Ca2Zn4B4ON (Cmmm)

Ca2Zn4B4ON was derived from CaCo2B2N (I4/mmm; itself a constructed crystal) by replacing 50% of the N by O in an ordered pattern, then replacing Co by Zn.

Method
The DFT code relaxed the cell in r2SCAN, with the DFT code's soft PAW datasets, plane waves to 500 eV, Gaussian smearing of 0.1 eV. A copy was also relaxed with the hybrid HSE06 and PBEsol.

Computing times, on virtual CPUs of a shared AMD EPYC server
Method | k-points | One run
r2SCAN | 7×7×7 | 59 s on 1 CPU
PBEsol | 7×7×7 | 42 s on 1 CPU
r2SCAN (second run) | 7×7×7 | 34 s on 1 CPU
HSE06 | 7×7×7 | 42 s on 8 CPUs
One run is the wall time to compute the 12-atom cell from scratch, at fixed geometry with those k-points, plus any analysis of its bands, orbitals and charges, which differs between methods.

r2SCAN: This metal's phonons change too much with the k-mesh or smearing to give. HSE06 tends to make a metal's bands too wide and its moments too large, so a GGA is often nearer to measurement. The density of states is a broadened average over interpolated bands, and can be 20% or more from the value at the Fermi level itself.

Structure
The crystal is orthorhombic (Cmmm). Its primitive cell in POSCAR format:
Ca2Zn4B4ON
1.0
0 0 5.1689
5.1602 0 0
-2.5801 5.4662 0
B O N Ca Zn
4 1 1 2 4
Direct
0 0.3657 0.7315
0.5 0.8722 0.7443
0.5 0.1278 0.2557
0 0.6343 0.2685
0 0.5 0
0.5 0 0
0 0 0
0.5 0.5 0
0.7505 0.5 0.5
0.2495 0 0.5
0.7505 0 0.5
0.2495 0.5 0.5

Stability
At 0 K, r2SCAN finds it unstable, with imaginary vibration at the zone centre (down to 72i cm⁻¹).

Properties
Formation energy (eV/atom): r2SCAN gives −0.508, HSE06 gives −0.375, PBEsol gives −0.480
Volume per atom (Å³): r2SCAN gives 12.15, HSE06 gives 12.40, PBEsol gives 11.93
Bulk modulus (GPa): PBEsol gives 119
Density of states within 0.4 eV of E_F (states/eV per atom): r2SCAN gives 0.22, HSE06 gives 0.20, PBEsol gives 0.23
Shear modulus (GPa): PBEsol gives 76
Debye temperature from elasticity (K): PBEsol gives 575

It has no band gap in r2SCAN. It has none in HSE06 either.